Relaxed point defects in Ag3SF (R3)

Each is one defect in a periodic cell, named by the atoms that it adds and removes. Nearby atoms may have rearranged, and its site needn't be the most stable one. Unless it was free, the lattice is the bulk crystal's, which may come from another functional.

One F vacancy (Ag30F9S10, charge +1), relaxed in r2SCAN:
49
Lattice="-9.186 -1.7678 -2.9704 -3.062 -8.8392 2.9704 -3.062 5.3035 8.9111" pbc="T T T"
S -9.282 -1.766 -0.926
F -6.074 -3.418 -0.323
Ag -9.935 -6.884 0.04
Ag -7.429 -5.23 0.034
Ag -4.449 -0.065 0.035
Ag -10.014 -3.891 0.183
Ag -3.882 -3.767 0.25
Ag -7.102 -1.429 0.25
S -9.101 -5.446 1.849
S -2.926 -5.396 1.837
S -6.093 0.141 1.84
F -12.417 -6.908 2.469
F -6.037 -7.169 2.568
F -3.08 -1.97 2.679
Ag -10.282 -7.397 3.013
Ag -6.922 -5.103 3.013
Ag -3.792 0.174 2.952
Ag -3.803 -7.337 3.122
Ag -7.589 1.661 3.091
Ag -10.682 -4.247 3.201
Ag -6.329 -1.802 3.233
Ag -10.565 0.819 3.248
Ag -4.266 -3.941 3.335
S -6.247 -3.615 4.822
S -12.246 -3.359 4.808
S -3.168 1.787 4.793
S -9.134 1.811 4.971
F -6.185 -0.108 5.326
F -9.39 -5.286 5.371
F -12.101 0.189 5.378
Ag -3.956 -0.293 5.932
Ag -7.262 -5.656 6.031
Ag -4.478 -6.954 6.069
Ag -10.118 -3.2 6.103
Ag -7.495 -1.923 6.113
Ag -9.904 -0.258 6.095
Ag -6.807 1.938 6.076
Ag -10.548 3.407 6.282
Ag -12.776 -5.2 6.361
Ag -4.399 -3.17 6.392
S -6.112 3.501 7.839
S -9.183 -1.777 7.894
F -12.211 -3.684 8.437
F -5.918 -3.531 8.513
Ag -4.345 0.306 8.949
Ag -7.42 -5.174 9.042
Ag -9.988 -3.85 9.036
Ag -6.964 -1.484 8.992
Ag -4.018 3.892 9.105

One F vacancy (Ag30F9S10, charge -1), loosely relaxed in r2SCAN:
49
Lattice="-9.186 -1.7678 -2.9704 -3.062 -8.8392 2.9704 -3.062 5.3035 8.9111" pbc="T T T"
S -9.15 -1.793 -1.061
F -6.151 -3.631 -0.035
Ag -6.892 -1.444 -0.008
Ag -4.328 -0.021 0.089
Ag -10.183 -6.74 0.179
Ag -7.563 -5.518 0.221
Ag -10.106 -3.766 0.166
S -3.075 -5.367 1.859
S -5.997 -0.06 1.912
S -9.323 -5.224 1.959
F -3.094 -1.692 2.479
F -12.138 -7.036 2.695
F -6.129 -6.952 2.785
Ag -7.545 -1.907 2.78
Ag -4.422 -3.556 2.982
Ag -9.76 -0.267 3.019
Ag -3.878 -7.374 3.094
Ag -7.14 -4.838 3.081
Ag -3.9 0.446 3.148
Ag -7.447 1.55 3.147
Ag -1.245 1.751 3.066
Ag -9.877 -7.308 3.198
Ag -9.986 -2.99 3.234
S -12.097 -3.6 4.675
S -6.132 -3.332 4.73
S -9.341 1.67 4.779
S -2.915 1.863 4.896
Ag -7.809 -1.548 5.522
Ag -10.349 -0.564 5.768
F -6.164 0.096 5.798
F -12.542 -0.116 5.86
Ag -4.084 -3.243 6.035
Ag -3.869 -0.187 6.041
Ag -7.293 2.181 6.046
Ag -10.564 3.42 6.006
F -8.996 -5.486 6.072
Ag -12.865 -5.445 6.088
Ag -6.613 -5.307 6.114
Ag -9.969 -3.424 6.084
Ag -4.423 3.474 6.06
S -9.21 -1.693 7.769
S -6.165 3.497 7.789
F -6.034 -3.574 8.673
F -12.258 -3.54 8.832
Ag -6.904 1.397 8.932
Ag -9.92 -3.692 9.033
Ag -7.089 -1.542 8.978
Ag -4.028 3.849 9.047
Ag -4.397 -0.496 9.076

One Ag vacancy (Ag29F10S10, charge -1), relaxed in r2SCAN:
49
Lattice="-9.186 -1.7678 -2.9704 -3.062 -8.8392 2.9704 -3.062 5.3035 8.9111" pbc="T T T"
S -9.352 -1.613 -1.422
Ag -7.356 -5.34 0.001
Ag -7.366 -1.408 0.015
Ag -9.609 -3.485 0.138
Ag -10.156 -6.464 0.154
F -6.045 -3.402 0.193
Ag -3.717 -3.804 0.305
S -6.179 -0.081 1.769
S -9.017 -5.168 1.891
F -6.146 -7.209 2.04
S -3.052 -5.449 2.043
F -9.18 -1.762 2.708
Ag -6.893 -2.194 2.911
Ag -1.462 1.672 2.945
Ag -6.588 -5.279 3.033
Ag -10.64 -3.61 2.973
Ag -4.066 0.222 3.04
Ag -10.117 0.336 2.998
Ag -7.471 -8.772 3.076
Ag -9.967 -7.172 3.063
F -12.287 -7.058 3.144
Ag -4.205 -3.598 3.214
Ag -7.503 1.474 3.194
F -2.859 -1.723 3.529
S -6.203 -3.61 4.791
S -12.25 -3.544 4.846
S -3.105 1.768 4.801
S -9.275 1.817 4.896
F -12.291 -0.219 5.298
F -9.281 -5.488 5.509
F -6.168 0.108 5.477
Ag -9.979 -3.34 5.924
Ag -7.437 -1.756 5.948
Ag -7.043 -5.656 5.972
Ag -13.072 -5.567 6.03
Ag -10.042 -0.301 5.951
Ag -4.169 -3.179 6.114
Ag -3.948 -0.193 6.134
Ag -4.433 3.432 6.075
Ag -7.171 2.166 6.173
S -9.182 -1.801 7.681
S -6.099 3.513 7.912
F -12.137 -3.3 8.627
F -6.173 -3.528 8.703
Ag -13.603 -4.994 8.885
Ag -9.921 -3.779 9.052
Ag -3.72 3.549 9.064
Ag -7.258 -1.467 9.213
Ag -4.454 -0.258 9.175

One interstitial F atom (Ag30F11S10, charge +1), relaxed in r2SCAN:
51
Lattice="-9.186 -1.7678 -2.9704 -3.062 -8.8392 2.9704 -3.062 5.3035 8.9111" pbc="T T T"
S -9.171 -1.572 -1.219
F -6.19 -3.364 -0.417
Ag -9.901 -7.021 0.017
Ag -7.492 -5.183 -0.016
Ag -9.873 -3.559 0.063
Ag -4.059 -3.8 0.228
Ag -4.503 -0.269 0.166
Ag -7.548 -1.571 0.664
S -9.307 -5.356 1.65
S -3.012 -5.329 1.87
S -6.151 0.05 1.933
F -9.814 -1.519 1.997
F -7.572 -2.92 2.516
F -12.141 -7.132 2.627
F -2.951 -1.8 2.758
Ag -9.884 -7.372 2.994
Ag -10.418 -3.451 3.043
Ag -3.858 0.294 3.017
Ag -4.205 -7.213 3.057
F -6.492 -6.901 3.107
Ag -7.318 -4.912 3.133
Ag -10.147 0.415 3.092
Ag -4.242 -3.713 3.22
Ag -6.03 -1.559 3.84
S -12.341 -3.404 4.694
S -9.092 1.752 4.806
S -3.183 1.987 4.759
F -9.373 -5.065 5.003
S -5.955 -3.847 4.983
F -6.237 -0.264 5.9
F -12.219 0.094 5.92
Ag -10.488 -6.963 5.982
Ag -4.486 -7.025 6.006
Ag -9.9 -0.255 6.03
Ag -3.829 -0.037 5.96
Ag -6.893 1.952 6.012
Ag -3.772 -3.333 6.1
Ag -10.358 -3.148 6.117
Ag -7.651 -5.684 6.196
Ag -12.903 -5.351 6.155
Ag -10.446 3.224 6.18
Ag -7.487 -2.471 6.27
S -9.234 -1.799 7.848
S -6.179 3.484 7.849
F -12.234 -3.698 8.185
F -6.014 -3.457 8.923
Ag -4.488 0.071 8.886
Ag -7.517 -5.169 9.047
Ag -7.048 -1.387 8.963
Ag -4.039 3.973 8.99
Ag -10.084 -3.842 9.084

One interstitial F atom (Ag30F11S10, charge -1), loosely relaxed in r2SCAN:
51
Lattice="-9.186 -1.7678 -2.9704 -3.062 -8.8392 2.9704 -3.062 5.3035 8.9111" pbc="T T T"
S -9.178 -1.84 -1.017
F -6.107 -3.502 -0.338
Ag -7.538 -5.261 0.129
Ag -10.231 -3.84 0.1
Ag -4.353 -0.099 0.093
Ag -10.122 -6.727 0.209
Ag -7.017 -1.41 0.155
F -3.049 -1.801 1.691
S -9.187 -5.215 1.948
S -6.061 0.015 1.921
S -3.119 -5.258 1.999
F -9.111 -1.691 2.639
F -12.168 -7.147 2.677
F -6.068 -7.069 2.657
Ag -3.811 0.095 3.043
Ag -9.862 -7.29 3.114
Ag -6.958 -4.966 3.061
Ag -4.342 -3.386 3.115
Ag -6.876 -2.002 3.143
Ag -10.186 0.344 3.073
Ag -7.523 1.67 3.065
Ag -1.332 1.665 3.129
Ag -3.814 -7.336 3.179
Ag -10.465 -3.446 3.26
F -3.076 -1.772 4.411
S -6.105 -3.559 4.908
S -9.22 1.717 4.87
S -3.108 1.693 4.851
S -12.254 -3.519 4.982
F -6.189 -0.057 5.535
F -9.164 -5.357 5.709
F -12.268 -0.006 5.688
Ag -4.405 3.501 5.933
Ag -6.874 -5.633 6.015
Ag -7.019 2.056 5.968
Ag -13.089 -5.56 6.128
Ag -10.04 -3.256 6.105
Ag -7.499 -1.908 6.11
Ag -10.017 -0.297 6.066
Ag -10.556 3.424 6.096
Ag -3.935 -3.356 6.237
Ag -4.016 -0.228 6.255
S -6.115 3.525 7.656
S -9.21 -1.702 7.891
F -6.147 -3.453 8.636
F -12.317 -3.525 8.662
Ag -10.043 -3.77 8.986
Ag -4.031 3.868 9.004
Ag -7.06 -1.359 9.08
Ag -6.891 1.581 9.057
Ag -4.446 -0.061 9.157

One interstitial S atom (Ag30F10S11, charge -2), loosely relaxed in r2SCAN:
51
Lattice="-9.186 -1.7678 -2.9704 -3.062 -8.8392 2.9704 -3.062 5.3035 8.9111" pbc="T T T"
S -9.168 -1.785 -1.052
F -5.983 -3.475 -0.404
Ag -7.488 -5.138 0.079
Ag -10.187 -3.755 0.075
Ag -6.988 -1.42 0.054
Ag -4.34 -0.239 0.079
Ag -10.069 -6.597 0.188
F -2.912 -1.781 1.496
S -6.134 -0.032 1.865
S -3.069 -5.279 2.007
S -9.018 -5.204 1.958
F -6.033 -7.216 2.618
Ag -7.74 1.627 2.83
Ag -9.687 -7.29 2.998
Ag -6.759 -5.069 3.009
Ag -3.938 0.002 3.027
Ag -10.406 0.404 3.047
Ag -3.793 -7.358 3.114
Ag -4.294 -3.468 3.125
Ag -6.759 -2.07 3.115
F -9.01 -1.5 3.225
Ag -1.472 1.546 3.151
Ag -10.358 -3.354 3.298
F -12.068 -7.364 3.373
S -3.049 -1.806 4.529
S -9.261 1.683 4.816
S -6.202 -3.663 4.93
S -3.295 1.754 4.87
S -12.208 -3.526 5.152
F -9.29 -5.454 5.661
F -6.323 0.01 5.686
Ag -7.013 2.222 5.657
F -12.28 0.049 5.752
Ag -7.003 -5.772 5.911
Ag -10.039 -0.33 6.042
Ag -10.579 3.332 6.043
Ag -9.979 -3.305 6.142
Ag -7.535 -1.927 6.051
Ag -13.175 -5.533 6.152
Ag -3.907 -3.507 6.237
Ag -4.168 -0.31 6.354
S -6.104 3.477 7.53
S -9.201 -1.661 7.906
F -6.11 -3.258 8.344
Ag -7.433 -5.041 8.806
Ag -4.042 3.932 8.876
Ag -10.131 -3.675 9.01
F -12.419 -3.511 8.994
Ag -7.061 -1.241 9.03
Ag -6.777 1.6 9.042
Ag -4.377 -0.072 9.211

One interstitial S atom (Ag30F10S11, charge -1, atomic moments summing to 0.8 μB), relaxed in r2SCAN:
51
Lattice="-9.186 -1.7678 -2.9704 -3.062 -8.8392 2.9704 -3.062 5.3035 8.9111" pbc="T T T"
S -9.165 -1.764 -1.053
F -5.998 -3.499 -0.347
Ag -6.97 -1.437 0.041
Ag -7.473 -5.184 0.133
Ag -10.107 -3.769 0.054
Ag -4.346 -0.217 0.117
Ag -10.079 -6.617 0.173
F -2.966 -1.751 1.581
S -6.155 -0.057 1.892
S -3.046 -5.307 1.971
S -9.071 -5.249 1.96
F -6.07 -7.188 2.615
Ag -7.673 1.64 2.904
Ag -9.749 -7.328 3.021
Ag -3.844 -7.364 3.098
Ag -6.869 -5.083 3.086
Ag -4.361 -3.596 3.121
Ag -6.771 -2.091 3.116
Ag -3.98 0.15 3.05
Ag -10.277 0.337 3.069
Ag -1.441 1.575 3.141
F -12.129 -7.265 3.317
Ag -10.456 -3.471 3.261
F -9.052 -1.659 3.271
S -3.07 -1.813 4.426
S -9.242 1.749 4.825
S -6.197 -3.646 4.944
S -3.198 1.778 4.897
S -12.223 -3.547 5.088
F -9.282 -5.415 5.606
F -12.233 0.041 5.655
Ag -7.011 2.179 5.744
F -6.225 0 5.751
Ag -7.009 -5.726 5.985
Ag -10.593 3.434 6.009
Ag -13.24 -5.592 6.104
Ag -9.968 -3.283 6.114
Ag -7.51 -1.893 6.072
Ag -9.987 -0.246 6.082
Ag -3.92 -3.4 6.222
Ag -4.039 -0.297 6.304
S -6.097 3.494 7.576
S -9.226 -1.677 7.884
F -6.134 -3.285 8.295
F -12.375 -3.472 8.795
Ag -7.436 -5.084 8.851
Ag -4.041 3.905 8.942
Ag -10.103 -3.705 9.009
Ag -7.067 -1.272 9.021
Ag -4.376 -0.004 9.138
Ag -6.788 1.617 9.076

One interstitial Ag atom (Ag31F10S10, charge +1), loosely relaxed in r2SCAN:
51
Lattice="-9.186 -1.7678 -2.9704 -3.062 -8.8392 2.9704 -3.062 5.3035 8.9111" pbc="T T T"
S -9.165 -1.566 -1.119
Ag -6.884 -1.546 -0.139
Ag -9.711 -7.163 0.145
Ag -4.403 -0.217 0.132
Ag -9.416 -3.519 0.276
Ag -1.144 -1.381 0.302
Ag -7.227 -5.575 0.373
Ag -3.666 -3.669 0.382
F -6.012 -3.575 0.532
S -9.327 -5.416 1.755
S -6.167 0.02 1.821
F -3.072 -1.668 1.877
S -2.887 -5.414 2.009
F -9.26 -2.05 2.478
F -6.381 -7.009 2.613
F -12.512 -7.026 2.799
Ag -4.175 -7.4 2.929
Ag -6.934 -2.064 2.896
Ag -10.288 -7.433 3.054
Ag -9.884 0.02 3.094
Ag -10.57 -3.941 3.236
Ag -1.527 1.603 3.161
Ag -7.464 -5.012 3.349
Ag -4.528 -4.265 3.33
Ag -4.411 0.747 3.33
Ag -3.077 -1.804 4.015
S -6.236 -3.43 4.795
S -9.21 1.634 4.804
S -12.23 -3.481 4.955
S -3.086 1.953 5.023
F -9.109 -5.259 5.472
F -5.906 0.081 5.455
F -12.187 0.19 5.813
Ag -10.51 -7.018 5.998
Ag -9.998 -3.18 6.035
Ag -7.417 -1.496 5.994
Ag -7.107 2.02 6.011
Ag -10.692 3.22 5.976
Ag -12.981 -5.568 6.119
Ag -4.216 -3.118 6.214
Ag -10.009 -0.259 6.244
Ag -3.646 -0.103 6.217
Ag -6.846 -5.263 6.312
S -6.159 3.457 7.695
S -9.038 -1.843 7.855
F -12.288 -3.84 8.198
F -5.943 -3.378 8.266
Ag -10.124 -3.833 8.981
Ag -6.912 -1.291 9
Ag -4.32 0.136 9.045
Ag -7.313 -4.811 9.279

F in place of one Ag atom (Ag29F11S10, charge -2), loosely relaxed in r2SCAN:
50
Lattice="-9.186 -1.7678 -2.9704 -3.062 -8.8392 2.9704 -3.062 5.3035 8.9111" pbc="T T T"
S -9.353 -1.594 -1.234
Ag -7.347 -5.352 0.135
Ag -7.306 -1.442 0.102
Ag -10.303 -6.444 0.202
Ag -9.655 -3.512 0.232
Ag -4.591 -0.33 0.227
F -6.001 -3.421 0.457
S -9.088 -5.233 1.92
S -6.276 0.088 1.922
S -3.11 -5.451 1.981
F -6.497 -7.35 2.123
F -9.361 -1.701 2.709
Ag -10.042 -7.268 3.016
Ag -4.235 -3.491 3.046
Ag -7.081 -2.018 2.988
Ag -10.619 -3.697 3.08
Ag -4.125 0.413 3.106
Ag -7.621 1.852 3.142
Ag -6.512 -5.484 3.153
F -2.918 -1.607 3.242
Ag -10.172 0.421 3.226
Ag -1.45 1.596 3.216
F -12.354 -7.043 3.266
S -6.186 -3.597 4.581
S -12.258 -3.616 4.879
S -3.165 1.83 4.964
S -9.272 2.006 4.979
F -12.142 -0.185 5.527
F -6.118 0.058 5.624
F -9.199 -5.264 5.696
Ag -13.369 -5.558 6.028
Ag -4.184 -3.156 6.002
Ag -7.393 -1.884 5.955
Ag -6.9 -5.496 6.075
Ag -10.12 -3.136 6.066
Ag -9.826 -0.117 6.098
Ag -7.029 2.176 6.065
Ag -3.874 -0.22 6.196
F -6.198 -3.522 7.718
S -9.08 -1.707 7.783
S -6.114 3.518 7.905
F -12.112 -3.196 8.423
Ag -7.459 -5.125 9.043
Ag -13.615 -4.711 9.098
Ag -9.942 -3.692 9.108
Ag -6.674 1.497 9.145
Ag -6.969 -1.738 9.161
Ag -4.362 -0.213 9.212
Ag -3.82 3.562 9.201
F -6.142 -3.623 10.407

S in place of one F atom (Ag30F9S11, charge -1), loosely relaxed in r2SCAN:
50
Lattice="-9.186 -1.7678 -2.9704 -3.062 -8.8392 2.9704 -3.062 5.3035 8.9111" pbc="T T T"
S -9.194 -1.743 -1.306
F -6.158 -3.595 -0.292
Ag -9.952 -3.76 0.125
Ag -10.199 -6.685 0.165
Ag -7.531 -5.401 0.241
Ag -7.068 -1.504 0.163
Ag -4.426 -0.193 0.237
S -3.104 -5.283 1.882
S -9.257 -5.409 1.993
S -9.198 -1.777 1.978
S -6.011 -0.046 2.066
F -6.219 -7.164 2.389
F -12.149 -7.085 2.738
F -3.04 -1.768 2.713
Ag -4.012 -7.353 2.952
Ag -4.439 -3.558 3.056
Ag -1.297 1.727 3.118
Ag -9.876 -7.441 3.218
Ag -7.019 -5.152 3.176
Ag -10.552 -3.378 3.19
Ag -7.148 -2.239 3.152
Ag -9.846 0.212 3.216
Ag -3.841 0.386 3.161
Ag -7.383 1.763 3.158
S -12.301 -3.591 4.872
S -6.072 -3.563 4.879
S -9.205 1.835 4.921
S -3.086 1.861 4.996
F -12.216 -0.067 5.563
F -9.116 -5.242 5.679
F -6.195 -0.036 5.731
Ag -13.02 -5.615 6.042
Ag -3.903 -3.245 6.01
Ag -7.55 -1.89 6.027
Ag -6.827 -5.552 6.114
Ag -10.145 -3.2 6.092
Ag -9.977 -0.232 6.119
Ag -3.928 -0.23 6.094
Ag -7.02 2.093 6.054
S -6.153 3.532 7.845
S -9.2 -1.751 7.878
F -12.21 -3.387 8.314
F -6.084 -3.511 8.543
Ag -13.578 -5.127 8.91
Ag -6.987 -1.435 8.947
Ag -3.905 3.788 8.902
Ag -7.568 -5.24 8.972
Ag -6.957 1.504 9.009
Ag -10.075 -3.757 9.106
Ag -4.415 -0.072 9.056

Ag in place of one F atom (Ag31F9S10, charge +2), relaxed in r2SCAN:
50
Lattice="-9.186 -1.7678 -2.9704 -3.062 -8.8392 2.9704 -3.062 5.3035 8.9111" pbc="T T T"
S -9.248 -1.805 -1.028
F -6.162 -3.394 -0.379
Ag -10.002 -6.759 0.05
Ag -4.411 -0.295 0.005
Ag -7.448 -5.236 0.053
Ag -4.006 -3.81 0.209
Ag -7.206 -1.444 0.335
Ag -9.916 -3.715 0.38
S -2.95 -5.356 1.813
S -6.046 0.163 1.752
S -9.105 -5.433 1.914
F -12.564 -6.981 2.522
Ag -9.217 -1.742 2.489
F -2.983 -1.964 2.777
F -6.071 -7.275 3.005
Ag -6.88 -5.15 3.001
Ag -3.792 0.135 2.954
Ag -10.421 -7.36 3.051
Ag -3.771 -7.277 3.106
Ag -7.635 1.5 3.062
Ag -6.399 -1.722 3.201
Ag -10.575 0.731 3.229
Ag -10.611 -4.166 3.279
Ag -4.279 -3.883 3.296
Ag -1.299 1.617 3.281
S -6.254 -3.544 4.763
S -12.242 -3.351 4.829
S -3.206 1.809 4.766
S -9.18 1.793 4.922
F -6.138 -0.122 5.23
F -12.076 0.164 5.313
F -9.427 -5.366 5.418
Ag -3.94 -0.282 5.95
Ag -7.232 -5.613 5.987
Ag -6.859 1.927 5.986
Ag -10.053 -3.234 6.096
Ag -7.502 -1.864 6.094
Ag -9.922 -0.289 6.087
Ag -10.469 3.529 6.245
Ag -12.748 -5.222 6.328
Ag -4.359 -3.145 6.328
S -6.067 3.395 7.752
S -9.175 -1.764 7.905
F -5.833 -3.509 8.42
F -12.185 -3.566 8.521
Ag -4.363 0.367 8.946
Ag -7.363 -5.057 9.015
Ag -9.964 -3.871 9.014
Ag -6.931 -1.495 8.972
Ag -3.996 3.887 9.042

Ag in place of one F atom (Ag31F9S10, charge +1, atomic moments summing to 0.7 μB), relaxed in r2SCAN:
50
Lattice="-9.186 -1.7678 -2.9704 -3.062 -8.8392 2.9704 -3.062 5.3035 8.9111" pbc="T T T"
S -9.476 -1.718 -0.967
F -6.245 -3.266 -0.345
Ag -4.491 -0.426 -0.101
Ag -9.994 -6.837 -0.004
Ag -7.424 -5.213 -0.042
Ag -4.086 -3.741 0.234
Ag -9.969 -3.726 0.406
Ag -7.52 -1.464 0.62
Ag -9.726 0.378 0.702
S -9.048 -5.483 1.828
S -3.002 -5.328 1.771
S -5.892 0.053 1.843
F -12.168 -6.477 2.532
F -3.03 -2.029 2.61
Ag -3.341 0.232 2.661
Ag -6.836 -5.287 2.939
Ag -9.374 -1.615 2.954
Ag -7.854 1.099 2.956
Ag -10.119 -7.433 3.077
Ag -3.747 -7.236 3.078
Ag -10.71 -4.213 3.164
Ag -6.417 -1.83 3.308
F -6.096 -7.41 3.428
Ag -4.296 -3.916 3.406
Ag -10.722 0.936 3.358
S -2.994 2.029 4.393
S -12.381 -3.263 4.715
S -6.355 -3.735 4.829
S -9.061 1.89 4.983
F -9.841 -5.477 5.278
F -12.128 0.274 5.341
F -5.728 -0.307 5.418
Ag -6.626 1.737 5.739
Ag -3.259 0.034 5.775
Ag -7.753 -5.786 5.92
Ag -10.121 -3.141 5.868
Ag -7.486 -1.806 6.017
Ag -9.894 -0.25 5.985
Ag -12.55 -5.032 6.447
Ag -4.681 -3.018 6.466
Ag -10.596 3.148 6.485
S -6.124 3.35 7.594
S -9.212 -1.826 7.81
F -12.383 -3.74 8.624
F -5.787 -3.565 8.715
Ag -7.413 -5.24 8.845
Ag -10.083 -4.005 8.775
Ag -6.97 -1.526 8.929
Ag -4.426 0.422 8.895
Ag -4.231 3.974 9.052
